Relaxed structures from a DFT study of a Si dangling bond (backed by three Si) near the interface of Si2N2O on Si(001)

They can include metastable forms and reference structures, such as a clean host or a free molecule. Learned potentials proposed many of the starting structures, and made any amorphous part.

A reaction's end (FH9N50O25Si161), relaxed in r2SCAN:
246
Lattice="11.5491 0 0 0 11.5491 0 -0.0578 0.2343 28.0609" pbc="T T T"
O 7.325 7.476 0.091
N 11.342 0.21 0.182
N 3.52 3.304 0.38
Si 9.509 3.949 0.709
Si 6.548 11.483 0.679
Si 1.398 0.307 0.917
Si 5.114 3.697 0.928
Si 5.863 7.641 0.868
Si 1.331 7.78 0.894
Si 9.713 0.12 1.004
Si 2.094 4.018 1.139
Si 10.422 7.928 1.089
Si 5.83 1.813 2.112
Si 9.608 5.918 2.082
Si 5.964 9.652 2.11
Si 1.902 9.797 2.057
Si 9.541 2.099 2.244
Si 5.572 5.718 2.186
Si 1.675 2.086 2.413
Si 1.898 5.988 2.351
Si 9.747 9.758 2.366
Si 7.633 5.832 3.449
Si 3.901 9.767 3.39
Si 3.813 1.928 3.485
Si 7.638 2.008 3.591
Si 11.462 5.792 3.6
Si 7.76 9.652 3.618
Si 11.367 2.059 3.747
Si 3.807 5.943 3.682
Si 0.116 9.773 3.664
Si 3.831 0.062 4.892
Si 7.69 0.066 4.937
Si 3.828 3.896 4.865
Si 7.667 3.955 4.899
Si 7.678 7.716 4.927
Si 11.533 7.776 4.932
Si 3.865 7.904 4.92
Si 11.528 0.105 5.04
Si 11.472 3.964 5.051
Si 5.737 3.953 6.25
Si 1.938 0.097 6.316
Si 5.751 0.087 6.273
Si 9.582 0.061 6.346
Si 1.926 3.911 6.272
Si 9.538 3.949 6.34
Si 1.926 7.797 6.281
Si 5.764 7.811 6.309
Si 9.602 7.759 6.308
Si 5.755 2.033 7.621
Si 1.942 5.838 7.619
Si 5.734 5.851 7.645
Si 1.927 2.021 7.665
Si 9.58 2.011 7.673
Si 9.586 5.849 7.697
Si 1.901 9.713 7.662
Si 5.762 9.738 7.667
Si 9.577 9.688 7.691
Si -0.019 2.014 9.002
Si 3.848 2.043 9.009
Si 7.656 2.02 9.019
Si 0.012 5.81 8.987
Si 3.823 5.827 9.023
Si 7.649 5.842 9.033
Si -0.018 9.701 9.024
Si 3.831 9.727 9.026
Si 7.657 9.732 9.058
Si 0.007 7.731 10.325
Si 3.828 7.765 10.337
Si -0.016 0.104 10.366
Si 3.838 0.139 10.371
Si 7.66 0.13 10.41
Si -0.003 3.91 10.405
Si 3.82 3.919 10.431
Si 7.663 3.912 10.42
Si 7.645 7.774 10.361
Si 9.615 7.736 11.637
Si 9.615 0.114 11.728
Si 1.914 0.173 11.726
Si 5.723 7.733 11.712
Si 1.919 7.767 11.697
Si 5.729 0.137 11.776
Si 1.895 3.908 11.823
Si 5.738 3.89 11.801
Si 9.614 3.901 11.768
Si 9.627 9.663 12.947
Si 5.699 9.684 12.988
Si 1.908 9.75 12.955
Si 5.752 5.824 13.121
Si 1.924 5.881 13.119
Si 9.577 5.868 13.06
Si 9.66 1.987 13.18
Si 1.892 2.003 13.266
Si 5.724 2.016 13.261
Si 7.671 9.548 14.207
Si 3.776 9.703 14.338
Si 0.001 9.831 14.279
Si 11.494 5.999 14.39
Si 7.738 1.942 14.531
Si 3.855 5.808 14.511
Si 7.682 5.781 14.474
Si -0.03 2.043 14.693
Si 3.792 1.99 14.711
Si 7.663 11.371 15.597
Si 3.78 7.81 15.72
Si 7.602 7.754 15.734
Si -0.018 8.003 15.668
Si 0.004 4.194 15.845
Si 7.827 3.891 15.905
Si 3.8 11.444 15.91
Si 11.441 11.495 15.942
Si 3.812 4.008 16.085
Si 9.56 8.223 16.909
Si 5.848 10.693 16.895
Si 1.858 7.869 17.081
Si 5.653 8.18 17.062
Si 5.901 3.672 17.224
Si 9.37 11.118 17.169
Si 9.743 4.416 17.321
Si 1.804 4.646 17.318
Si 1.83 11.101 17.253
O 9.296 1.006 18.005
N 1.694 6.305 18.021
N 1.905 9.446 17.983
N 9.104 9.589 18.056
N 6.09 2.193 18.256
H 10.087 3.347 18.283
O 5.323 7.268 18.43
O 1.496 3.498 18.47
Si 9.771 6.578 18.459
N 1.933 0.652 18.598
N 6.317 4.694 18.622
Si 6.156 0.495 18.724
N 8.262 7.152 19.089
Si 1.73 2.199 19.4
Si 5.508 5.978 19.421
Si 8.854 1.452 19.488
Si 6.649 3.262 19.499
Si 8.297 8.847 19.479
N 11.024 7.037 19.639
N 4.856 11.209 19.602
Si 3.315 0.341 19.709
Si 1.122 6.548 19.676
Si 1.655 9.456 19.689
N 7.499 0.474 19.875
N 3.377 2.051 19.948
H 7.919 6.67 19.914
O 6.813 9.383 19.934
N 8.247 3.012 19.961
N 4.119 5.135 19.997
O 0.076 9.651 20.038
N 2.105 7.909 20.338
O 10.12 1.159 20.455
N 2.517 10.632 20.614
Si 4.128 3.407 20.656
Si 10.845 8.389 20.716
O 5.719 3.111 20.839
N 1.355 5.293 20.759
O 6.276 6.481 20.828
Si 5.507 10.013 20.751
N 0.809 2.471 20.909
N 9.226 8.779 20.945
Si 3.004 5.464 21.242
N 4.719 8.593 21.441
Si 7.488 0.335 21.593
Si 10.852 2.067 21.589
Si 8.431 3.258 21.676
O 10.041 3.494 21.779
Si 1.359 3.871 21.759
Si 3.064 8.127 21.811
N 3.074 3.867 21.874
N 6.017 11.143 21.988
H 7.692 4.434 22.116
Si 5.903 7.455 22.102
O -0.033 8.157 22.181
Si 2.407 10.781 22.29
N 8.709 10.974 22.343
N 8.032 1.769 22.489
N 3.042 6.577 22.516
Si 8.683 9.291 22.481
N 7.158 8.487 22.744
O 3.601 11.72 22.75
O 1.073 11.452 22.849
N 2.561 9.253 22.989
Si 5.125 0.336 23.224
N 10.746 1.433 23.219
Si 9.139 0.721 23.406
N 5.135 2.045 23.395
H 6.004 2.561 23.426
N 0.787 4.203 23.36
N 5.371 6.381 23.451
H 6.741 8.887 23.587
Si 11.097 8.049 23.741
O 7.922 6.062 23.846
Si 0.814 1.115 23.904
N 10.523 6.472 23.95
N 9.738 9.11 23.915
N 2.168 2.171 23.993
Si 3.767 5.975 23.991
Si 3.823 2.615 24.313
Si 11.3 5.035 24.324
N 3.489 4.33 24.466
Si 6.501 5.953 24.598
Si 2.151 9.323 24.646
Si 1.853 3.781 24.756
Si 9.187 5.896 24.774
N 0.874 8.136 24.836
N 5.426 11.351 24.812
H 1.644 10.624 24.947
N 8.531 11.569 24.907
N 9.862 4.332 25.003
H 5.232 10.406 25.114
O 6.559 4.461 25.223
Si 9.213 10.037 25.272
N 3.223 6.803 25.404
O 0.559 0.697 25.455
N 0.908 5.287 25.657
O 6.425 7.096 25.765
O 3.401 9.319 25.755
Si 1.51 6.902 25.866
N 4.135 2.059 25.978
Si 5.427 0.967 26.066
O 8.063 9.192 26.084
N 6.875 1.951 26.151
O 8.894 6.689 26.216
N 9.8 1.727 26.347
O 10.411 10.474 26.291
Si 8.263 0.97 26.38
N 1.644 3.115 26.395
Si 9.762 3.416 26.445
Si 10.986 0.46 26.558
Si 6.877 3.617 26.602
Si 7.651 7.732 26.598
Si 3.524 7.956 26.652
H 10.132 6.783 26.791
F 11.094 6.791 27.072
Si 2.967 2.367 27.18
Si 0.831 4.337 27.25
N 8.377 3.9 27.355
N 1.979 7.614 27.391
O 5.468 11.646 27.456
O 5.79 4.241 27.582
N 10.793 4.007 27.666
O 4.703 8.061 27.724
O 2.471 0.939 27.843
H 9.753 8.486 27.847
N 8.153 0.277 28.017

A reaction's end (FH9N50O25Si161), relaxed in r2SCAN:
246
Lattice="11.5491 0 0 0 11.5491 0 -0.0578 0.2343 28.0609" pbc="T T T"
O 7.326 7.501 0.08
N 11.331 0.206 0.166
N 3.513 3.306 0.377
Si 9.501 3.921 0.712
Si 6.545 11.481 0.672
Si 1.385 0.31 0.901
Si 5.108 3.695 0.931
Si 5.874 7.642 0.859
Si 1.364 7.762 0.916
Si 9.707 0.109 0.986
Si 2.087 4.011 1.14
Si 10.45 7.893 1.148
Si 5.823 1.807 2.11
Si 9.605 5.881 2.102
Si 5.964 9.649 2.106
Si 1.905 9.8 2.053
Si 9.531 2.077 2.247
Si 5.58 5.717 2.183
Si 1.67 2.076 2.412
Si 1.917 5.972 2.367
Si 9.745 9.755 2.367
Si 3.904 9.764 3.39
Si 3.809 1.919 3.485
Si 7.63 5.818 3.46
Si 7.63 1.997 3.594
Si 11.471 5.785 3.607
Si 7.756 9.642 3.617
Si 11.362 2.05 3.746
Si 3.824 5.934 3.691
Si 0.12 9.765 3.662
Si 3.829 0.055 4.894
Si 7.687 0.056 4.939
Si 3.831 3.885 4.869
Si 7.664 3.941 4.906
Si 7.678 7.707 4.929
Si 11.536 7.77 4.937
Si 3.866 7.899 4.921
Si 11.525 0.098 5.04
Si 11.473 3.953 5.055
Si 1.936 0.089 6.317
Si 5.749 0.078 6.276
Si 9.579 0.054 6.347
Si 1.928 3.903 6.274
Si 5.737 3.941 6.257
Si 9.538 3.942 6.343
Si 1.929 7.791 6.285
Si 5.764 7.806 6.312
Si 9.602 7.754 6.309
Si 5.755 2.023 7.627
Si 1.942 5.832 7.621
Si 5.733 5.845 7.647
Si 1.926 2.013 7.667
Si 9.58 2.004 7.676
Si 9.586 5.844 7.698
Si 1.901 9.707 7.665
Si 5.761 9.732 7.672
Si 9.577 9.682 7.694
Si -0.019 2.009 9.004
Si 3.846 2.036 9.012
Si 7.656 2.014 9.023
Si 0.012 5.805 8.988
Si 3.822 5.822 9.025
Si 7.649 5.838 9.035
Si -0.018 9.697 9.027
Si 3.83 9.722 9.03
Si 7.657 9.727 9.061
Si 0.006 7.727 10.327
Si 3.826 7.76 10.339
Si -0.017 0.1 10.369
Si 3.837 0.134 10.374
Si 7.66 0.125 10.414
Si -0.004 3.906 10.406
Si 3.818 3.914 10.433
Si 7.662 3.908 10.422
Si 7.644 7.77 10.364
Si 9.614 7.734 11.64
Si 9.615 0.112 11.732
Si 1.913 0.17 11.729
Si 5.722 7.73 11.714
Si 1.918 7.764 11.699
Si 5.728 0.134 11.779
Si 1.893 3.905 11.825
Si 5.736 3.888 11.802
Si 9.613 3.899 11.771
Si 9.626 9.66 12.95
Si 1.906 9.748 12.957
Si 5.697 9.681 12.99
Si 5.75 5.822 13.123
Si 1.922 5.879 13.121
Si 9.576 5.866 13.063
Si 9.659 1.986 13.183
Si 1.89 2.001 13.268
Si 5.722 2.015 13.262
Si 7.669 9.546 14.208
Si 3.774 9.704 14.34
Si 0.001 9.83 14.282
Si 11.493 5.999 14.393
Si 7.736 1.942 14.532
Si 3.853 5.808 14.513
Si 7.68 5.781 14.476
Si -0.031 2.044 14.697
Si 3.79 1.99 14.713
Si 7.661 11.371 15.596
Si 3.778 7.811 15.721
Si 7.6 7.754 15.735
Si -0.019 8.003 15.67
Si 0.002 4.195 15.85
Si 7.824 3.891 15.908
Si 3.798 11.445 15.912
Si 11.44 11.496 15.944
Si 3.808 4.009 16.086
Si 9.558 8.225 16.909
Si 5.847 10.695 16.895
Si 1.857 7.872 17.084
Si 5.651 8.182 17.062
Si 5.896 3.675 17.224
Si 9.367 11.121 17.168
Si 9.741 4.42 17.325
Si 1.801 4.649 17.323
Si 1.828 11.105 17.258
O 9.29 1.012 17.999
N 1.692 6.308 18.026
N 1.906 9.449 17.985
N 9.101 9.593 18.053
N 6.083 2.198 18.256
H 10.088 3.352 18.287
O 5.317 7.272 18.43
O 1.493 3.503 18.478
Si 9.769 6.582 18.461
N 1.931 0.658 18.603
N 6.309 4.699 18.62
Si 6.153 0.5 18.723
N 8.259 7.156 19.088
Si 1.728 2.205 19.409
Si 5.502 5.982 19.421
Si 8.85 1.46 19.483
Si 6.644 3.267 19.498
Si 8.295 8.851 19.477
N 11.022 7.043 19.639
N 4.854 11.213 19.601
Si 3.314 0.345 19.713
Si 1.119 6.554 19.681
Si 1.656 9.458 19.691
N 7.497 0.48 19.869
H 7.913 6.675 19.914
O 6.812 9.386 19.937
N 3.374 2.056 19.955
N 8.244 3.02 19.956
N 4.112 5.14 19.998
O 0.077 9.656 20.036
N 2.105 7.913 20.342
O 10.121 1.169 20.445
N 2.518 10.634 20.616
Si 4.123 3.413 20.66
Si 10.844 8.396 20.717
O 5.715 3.119 20.839
N 1.347 5.303 20.769
O 6.27 6.485 20.826
Si 5.505 10.016 20.752
N 0.808 2.48 20.919
N 9.226 8.789 20.938
Si 3 5.472 21.245
N 4.719 8.597 21.444
Si 7.487 0.342 21.588
Si 10.846 2.073 21.586
Si 8.428 3.27 21.672
O 10.04 3.501 21.775
Si 1.352 3.883 21.769
Si 3.065 8.134 21.817
N 3.068 3.877 21.878
N 6.017 11.148 21.986
H 7.689 4.445 22.109
Si 5.906 7.457 22.105
O -0.032 8.164 22.182
Si 2.408 10.786 22.292
N 8.709 10.983 22.332
N 8.03 1.778 22.48
N 3.044 6.583 22.52
Si 8.682 9.298 22.475
N 7.167 8.478 22.745
O 3.601 11.73 22.741
O 1.071 11.454 22.849
N 2.562 9.26 22.998
Si 5.125 0.34 23.22
N 10.743 1.438 23.214
Si 9.132 0.727 23.401
N 5.139 2.051 23.391
H 6.013 2.559 23.433
N 0.787 4.227 23.383
N 5.377 6.384 23.454
H 6.803 8.794 23.645
Si 11.083 8.051 23.74
O 7.926 6.046 23.849
Si 0.81 1.12 23.896
N 10.511 6.478 23.942
N 9.735 9.122 23.903
N 2.172 2.172 23.977
Si 3.777 5.979 23.988
Si 3.831 2.62 24.307
Si 11.286 5.053 24.346
N 3.482 4.336 24.466
Si 6.511 5.964 24.611
Si 1.854 3.761 24.733
Si 2.139 9.341 24.653
Si 9.183 5.921 24.811
N 0.862 8.148 24.841
N 5.418 11.36 24.809
N 8.508 11.578 24.892
N 9.858 4.337 25.01
H 1.632 10.642 24.953
H 5.307 10.399 25.102
O 6.542 4.465 25.23
Si 9.191 10.041 25.258
N 3.231 6.808 25.404
O 0.568 0.732 25.457
N 0.829 5.358 25.722
Si 1.533 6.914 25.841
O 6.411 7.109 25.771
O 3.38 9.328 25.771
N 4.128 2.064 25.972
O 8.011 9.2 26.021
Si 5.42 0.97 26.066
N 6.864 1.955 26.155
O 8.873 6.668 26.219
O 10.407 10.506 26.24
N 9.788 1.731 26.333
Si 8.254 0.972 26.366
N 1.644 3.149 26.376
Si 9.753 3.42 26.442
Si 10.978 0.475 26.537
Si 6.871 3.623 26.603
Si 7.682 7.726 26.584
Si 3.517 7.963 26.659
Si 2.959 2.382 27.168
H 10.74 6.603 27.158
Si 0.816 4.346 27.252
N 8.371 3.89 27.364
N 1.954 7.613 27.387
O 5.457 11.647 27.455
O 5.785 4.24 27.589
N 10.791 3.969 27.681
H 11.232 6.506 27.706
O 4.676 8.056 27.748
F 9.84 8.466 27.727
O 2.449 0.957 27.825
N 8.148 0.273 28.007

A reaction's end (FH7N50O25Si161), relaxed in r2SCAN:
244
Lattice="11.5491 0 0 0 11.5491 0 -0.0578 0.2343 28.0609" pbc="T T T"
O 7.361 7.481 0.086
N 11.326 0.227 0.164
N 3.501 3.332 0.36
Si 9.493 3.901 0.715
Si 6.54 11.482 0.669
Si 1.381 0.333 0.889
Si 5.101 3.698 0.924
Si 5.9 7.629 0.856
Si 1.411 7.76 0.936
Si 9.702 0.095 0.977
Si 2.075 4.02 1.14
Si 10.524 7.807 1.065
Si 1.913 9.813 2.046
Si 5.816 1.808 2.104
Si 9.621 5.856 2.088
Si 5.969 9.641 2.094
Si 9.526 2.056 2.25
Si 5.594 5.71 2.183
Si 9.754 9.684 2.272
Si 1.673 2.083 2.412
Si 1.943 5.968 2.38
Si 3.91 9.76 3.382
Si 3.811 1.915 3.484
Si 7.645 5.809 3.453
Si 7.625 1.987 3.591
Si 11.483 5.778 3.602
Si 7.781 9.62 3.579
Si 0.104 9.749 3.622
Si 11.361 2.041 3.741
Si 3.845 5.923 3.7
Si 3.834 0.047 4.888
Si 3.841 3.876 4.873
Si 7.672 3.933 4.901
Si 7.685 7.702 4.916
Si -0.009 7.767 4.923
Si 3.873 7.896 4.917
Si 7.697 11.583 4.917
Si 11.515 0.078 5.016
Si 11.478 3.946 5.05
Si 1.93 0.073 6.298
Si 5.759 0.064 6.263
Si 1.932 3.895 6.27
Si 5.747 3.933 6.256
Si 9.543 3.936 6.339
Si 9.607 7.749 6.3
Si 1.931 7.785 6.275
Si 5.772 7.802 6.305
Si 9.579 11.595 6.337
Si 5.764 2.01 7.617
Si 1.943 5.826 7.613
Si 5.738 5.841 7.64
Si 1.925 1.998 7.653
Si 9.583 1.995 7.668
Si 9.589 5.84 7.692
Si 1.902 9.7 7.658
Si 5.765 9.725 7.668
Si 9.579 9.676 7.687
Si -0.017 2.001 8.998
Si 3.849 2.024 8.998
Si 7.66 2.007 9.018
Si 0.014 5.801 8.983
Si 3.825 5.817 9.017
Si 7.652 5.834 9.03
Si -0.017 9.691 9.022
Si 3.832 9.716 9.023
Si 7.661 9.722 9.058
Si 0.007 7.722 10.323
Si 3.827 7.755 10.334
Si -0.015 0.094 10.365
Si 3.839 0.127 10.369
Si 7.663 0.119 10.411
Si -0.003 3.9 10.4
Si 3.819 3.905 10.421
Si 7.664 3.903 10.416
Si 7.646 7.765 10.362
Si 9.616 7.729 11.638
Si 9.617 0.107 11.73
Si 1.915 0.165 11.725
Si 5.722 7.725 11.711
Si 1.919 7.76 11.696
Si 5.73 0.129 11.776
Si 1.896 3.9 11.818
Si 5.736 3.882 11.795
Si 9.615 3.894 11.765
Si 9.627 9.656 12.948
Si 1.907 9.743 12.955
Si 5.697 9.677 12.988
Si 5.749 5.816 13.12
Si 1.923 5.873 13.117
Si 9.577 5.861 13.06
Si 9.659 1.983 13.18
Si 1.891 1.998 13.264
Si 5.723 2.012 13.259
Si 7.67 9.543 14.206
Si 3.774 9.7 14.34
Si 0.002 9.827 14.28
Si 11.494 5.993 14.391
Si 7.736 1.94 14.53
Si 3.852 5.803 14.512
Si 7.68 5.777 14.473
Si -0.031 2.042 14.693
Si 3.79 1.988 14.71
Si 7.66 11.368 15.594
Si 3.777 7.807 15.721
Si 7.6 7.75 15.735
Si -0.02 7.999 15.667
Si 7.822 3.889 15.908
Si 0.001 4.192 15.851
Si 3.797 11.445 15.911
Si 11.439 11.495 15.941
Si 3.806 4.006 16.089
Si 9.559 8.222 16.908
Si 5.847 10.694 16.895
Si 1.854 7.87 17.082
Si 5.651 8.179 17.063
Si 5.895 3.673 17.227
Si 9.366 11.12 17.167
Si 9.739 4.418 17.325
Si 1.798 4.647 17.328
Si 1.825 11.11 17.258
O 9.289 1.011 17.998
N 1.688 6.307 18.029
N 1.903 9.45 17.98
N 9.102 9.59 18.053
N 6.083 2.197 18.261
H 10.084 3.349 18.286
O 5.317 7.271 18.432
O 1.49 3.51 18.493
Si 9.769 6.582 18.463
N 1.93 0.666 18.602
N 6.306 4.697 18.624
Si 6.155 0.499 18.724
N 8.258 7.154 19.089
Si 1.726 2.21 19.421
Si 5.5 5.981 19.424
Si 8.851 1.462 19.482
Si 6.642 3.267 19.504
Si 8.298 8.849 19.478
N 11.018 7.046 19.644
N 4.856 11.215 19.602
Si 3.315 0.347 19.709
Si 1.113 6.558 19.683
Si 1.652 9.458 19.685
N 7.5 0.48 19.87
H 7.913 6.674 19.916
O 6.814 9.386 19.929
N 3.372 2.056 19.963
N 8.242 3.019 19.963
N 4.105 5.141 19.998
O 0.074 9.657 20.03
N 2.104 7.913 20.338
O 10.126 1.171 20.441
N 2.516 10.633 20.603
Si 4.116 3.416 20.664
Si 10.844 8.401 20.723
Si 5.509 10.011 20.746
O 5.709 3.124 20.843
N 1.335 5.314 20.782
O 6.27 6.477 20.83
N 0.807 2.49 20.939
N 9.224 8.787 20.943
Si 2.994 5.476 21.244
N 4.723 8.59 21.431
Si 7.492 0.338 21.587
Si 10.845 2.068 21.59
Si 8.431 3.269 21.679
O 10.044 3.498 21.784
Si 1.337 3.905 21.788
Si 3.071 8.132 21.809
N 3.054 3.881 21.877
N 6.025 11.136 21.985
H 7.688 4.44 22.117
Si 5.904 7.453 22.107
O -0.026 8.188 22.187
Si 2.417 10.782 22.277
N 8.714 10.98 22.332
N 8.035 1.773 22.484
N 3.04 6.585 22.52
Si 8.68 9.296 22.481
N 7.163 8.479 22.748
O 3.609 11.736 22.712
O 1.07 11.426 22.843
N 2.588 9.264 22.987
Si 5.129 0.325 23.215
N 10.749 1.425 23.214
Si 9.132 0.718 23.406
N 5.169 2.037 23.381
H 6.05 2.532 23.417
N 0.804 4.268 23.44
N 5.367 6.387 23.459
H 6.786 8.81 23.637
Si 11.09 8.071 23.748
O 7.923 6.042 23.828
Si 0.81 1.089 23.889
N 10.516 6.496 23.937
N 9.732 9.129 23.909
N 2.199 2.127 23.956
Si 3.764 5.978 23.993
Si 3.874 2.61 24.298
N 3.493 4.317 24.442
Si 11.309 5.104 24.429
Si 6.514 5.969 24.605
Si 2.187 9.361 24.643
Si 1.889 3.678 24.667
Si 9.182 5.918 24.793
N 0.873 8.216 24.844
N 5.394 11.354 24.812
N 8.505 11.569 24.897
N 9.864 4.338 25.001
H 1.77 10.696 24.953
H 5.225 10.404 25.114
O 6.545 4.47 25.229
Si 9.197 10.036 25.274
N 3.197 6.784 25.415
O 0.572 0.732 25.456
O 3.449 9.297 25.738
O 6.405 7.125 25.758
N 0.652 5.542 25.883
Si 1.498 6.989 25.883
N 4.124 2.077 25.968
Si 5.41 0.969 26.069
N 6.855 1.952 26.145
O 8.054 9.182 26.069
O 8.842 6.614 26.213
N 9.786 1.739 26.32
N 1.632 3.248 26.336
O 10.407 10.513 26.26
Si 8.251 0.978 26.362
Si 9.753 3.433 26.439
Si 10.974 0.487 26.536
Si 6.869 3.621 26.599
Si 7.69 7.698 26.582
Si 3.548 7.945 26.65
Si 2.94 2.436 27.143
Si 0.79 4.424 27.257
N 8.364 3.873 27.368
N 1.985 7.677 27.4
O 5.444 11.65 27.458
O 5.778 4.237 27.581
F 10.118 8.213 27.559
N 10.783 3.977 27.691
O 4.711 8.024 27.736
O 2.405 1.016 27.787
N 8.14 0.281 28.001

A reaction's end (FH9N50O25Si161), relaxed in HSE06:
246
Lattice="11.5491 0 0 0 11.5491 0 -0.0578 0.2343 28.0609" pbc="T T T"
O 7.315 7.483 0.08
N 11.341 0.207 0.175
N 3.524 3.299 0.387
Si 9.522 3.941 0.718
Si 6.555 11.497 0.679
Si 1.395 0.307 0.912
Si 5.114 3.69 0.945
Si 5.858 7.643 0.859
Si 1.33 7.773 0.894
Si 9.716 0.12 0.996
Si 2.099 4.013 1.14
Si 10.427 7.918 1.101
Si 5.833 1.81 2.129
Si 9.612 5.91 2.093
Si 5.963 9.657 2.103
Si 1.896 9.795 2.055
Si 9.546 2.092 2.249
Si 5.573 5.72 2.19
Si 1.677 2.082 2.413
Si 1.901 5.985 2.353
Si 9.749 9.759 2.365
Si 3.899 9.769 3.386
Si 3.813 1.924 3.489
Si 7.633 5.831 3.453
Si 7.644 2.008 3.6
Si 11.466 5.79 3.603
Si 7.759 9.651 3.613
Si 3.807 5.944 3.685
Si 0.115 9.774 3.664
Si 11.371 2.057 3.751
Si 3.829 0.058 4.894
Si 7.691 0.063 4.938
Si 3.828 3.894 4.864
Si 7.669 3.956 4.904
Si 7.677 7.716 4.926
Si 11.533 7.776 4.931
Si 3.863 7.907 4.919
Si 11.53 0.104 5.042
Si 11.475 3.963 5.054
Si 1.938 0.095 6.318
Si 5.751 0.085 6.273
Si 9.582 0.059 6.346
Si 1.929 3.909 6.273
Si 9.54 3.949 6.342
Si 5.737 3.951 6.25
Si 1.925 7.797 6.28
Si 5.763 7.811 6.308
Si 9.602 7.759 6.306
Si 5.754 2.031 7.62
Si 1.942 5.838 7.617
Si 5.732 5.851 7.643
Si 1.927 2.019 7.666
Si 9.58 2.009 7.673
Si 9.586 5.85 7.697
Si 1.9 9.712 7.662
Si 5.761 9.737 7.667
Si 9.577 9.686 7.691
Si -0.019 2.014 9.001
Si 3.847 2.042 9.008
Si 7.655 2.019 9.018
Si 0.012 5.809 8.985
Si 3.822 5.827 9.021
Si 7.648 5.841 9.032
Si -0.019 9.7 9.024
Si 3.83 9.727 9.025
Si 7.657 9.731 9.057
Si 0.006 7.731 10.323
Si 3.826 7.766 10.334
Si -0.018 0.104 10.364
Si 3.836 0.138 10.369
Si 7.658 0.129 10.409
Si -0.005 3.909 10.403
Si 3.817 3.919 10.429
Si 7.661 3.912 10.419
Si 7.643 7.774 10.359
Si 9.614 7.735 11.634
Si 9.614 0.113 11.726
Si 1.912 0.172 11.723
Si 5.721 7.735 11.708
Si 1.917 7.765 11.695
Si 5.727 0.137 11.774
Si 1.892 3.906 11.822
Si 5.735 3.891 11.798
Si 9.612 3.9 11.766
Si 9.626 9.661 12.945
Si 1.907 9.749 12.951
Si 5.696 9.685 12.986
Si 5.747 5.827 13.115
Si 1.921 5.88 13.117
Si 9.574 5.868 13.057
Si 9.657 1.986 13.178
Si 1.888 2.001 13.263
Si 5.72 2.016 13.257
Si 7.669 9.55 14.201
Si 3.773 9.701 14.336
Si 0.001 9.83 14.276
Si 11.491 5.999 14.388
Si 7.734 1.944 14.526
Si 3.852 5.807 14.507
Si 7.676 5.786 14.465
Si 3.788 1.986 14.707
Si 11.515 2.04 14.691
Si 7.659 11.371 15.593
Si 3.774 7.809 15.719
Si 7.599 7.758 15.726
Si -0.022 8.005 15.666
Si -0.002 4.193 15.842
Si 7.816 3.897 15.894
Si 3.796 11.438 15.908
Si 11.439 11.491 15.941
Si 3.808 4.005 16.076
Si 9.553 8.23 16.906
Si 5.845 10.686 16.892
Si 1.852 7.866 17.082
Si 5.652 8.175 17.054
Si 5.897 3.664 17.222
Si 9.365 11.118 17.164
Si 9.73 4.428 17.305
Si 1.8 4.642 17.315
Si 1.83 11.095 17.258
O 9.294 0.998 18.008
N 1.69 6.301 18.018
N 1.903 9.441 17.984
N 9.102 9.592 18.048
N 6.087 2.188 18.252
H 10.049 3.358 18.269
O 5.33 7.253 18.414
O 1.501 3.486 18.459
Si 9.77 6.586 18.452
N 1.94 0.645 18.603
N 6.311 4.682 18.619
Si 6.154 0.491 18.723
N 8.264 7.16 19.083
Si 1.734 2.197 19.402
Si 5.506 5.969 19.414
Si 8.849 1.447 19.487
Si 6.644 3.251 19.496
Si 8.3 8.852 19.472
N 11.024 7.034 19.631
N 4.858 11.208 19.6
Si 3.317 0.336 19.711
Si 1.121 6.545 19.672
Si 1.659 9.45 19.69
N 7.493 0.475 19.874
H 7.908 6.678 19.902
O 6.817 9.391 19.93
N 3.375 2.046 19.952
N 8.245 3.007 19.955
N 4.118 5.126 19.991
O 0.085 9.644 20.044
N 2.107 7.902 20.334
O 10.116 1.16 20.452
N 2.528 10.622 20.617
Si 4.126 3.406 20.65
Si 10.846 8.383 20.71
O 5.715 3.107 20.834
N 1.357 5.291 20.756
O 6.267 6.478 20.819
Si 5.513 10.016 20.751
N 0.807 2.473 20.905
N 9.23 8.787 20.935
Si 3.004 5.463 21.234
N 4.723 8.596 21.437
Si 7.488 0.334 21.591
Si 10.85 2.065 21.585
Si 8.432 3.249 21.668
O 10.039 3.488 21.773
Si 1.359 3.87 21.76
Si 3.069 8.128 21.801
N 3.073 3.869 21.87
N 6.017 11.146 21.99
H 7.693 4.424 22.111
Si 5.901 7.452 22.095
O -0.046 8.14 22.178
Si 2.412 10.775 22.294
N 8.704 10.972 22.343
N 8.037 1.763 22.482
N 3.059 6.577 22.503
Si 8.683 9.289 22.472
N 7.161 8.479 22.732
O 1.084 11.459 22.845
O 3.606 11.703 22.767
N 2.555 9.243 22.984
Si 5.128 0.334 23.232
N 10.749 1.427 23.21
Si 9.143 0.718 23.399
N 5.134 2.042 23.401
H 5.999 2.561 23.413
N 0.786 4.207 23.363
N 5.374 6.384 23.452
H 6.748 8.873 23.576
Si 11.089 8.043 23.738
O 7.924 6.05 23.849
Si 0.817 1.118 23.898
N 9.735 9.111 23.907
N 2.166 2.179 23.99
Si 3.768 5.976 23.983
N 10.518 6.469 23.961
Si 3.821 2.616 24.313
Si 11.3 5.035 24.331
N 3.487 4.333 24.459
Si 6.505 5.964 24.603
Si 2.144 9.311 24.641
Si 1.854 3.784 24.754
Si 9.184 5.893 24.785
N 0.866 8.129 24.832
N 5.434 11.357 24.821
H 1.627 10.612 24.931
N 8.54 11.576 24.904
N 9.867 4.334 25.016
H 5.206 10.423 25.131
O 6.562 4.487 25.255
Si 9.218 10.042 25.264
O 0.559 0.695 25.447
N 3.216 6.808 25.393
N 0.908 5.286 25.661
O 6.431 7.123 25.749
O 3.389 9.317 25.752
Si 1.508 6.9 25.861
N 4.136 2.067 25.977
Si 5.436 0.984 26.064
N 6.885 1.962 26.148
O 8.08 9.196 26.085
O 8.889 6.689 26.22
N 9.806 1.728 26.346
O 10.413 10.478 26.281
Si 8.27 0.975 26.378
N 1.653 3.122 26.391
Si 9.77 3.416 26.453
Si 10.988 0.461 26.55
Si 6.889 3.623 26.615
Si 7.656 7.74 26.592
Si 3.515 7.955 26.647
H 10.139 6.773 26.808
F 11.086 6.777 27.092
Si 2.969 2.371 27.181
Si 0.837 4.337 27.249
N 8.391 3.896 27.368
N 1.973 7.61 27.387
O 5.476 11.674 27.46
O 5.808 4.223 27.611
N 10.804 3.998 27.674
O 4.691 8.049 27.721
O 2.466 0.948 27.844
H 9.757 8.476 27.861
N 8.157 0.287 28.016
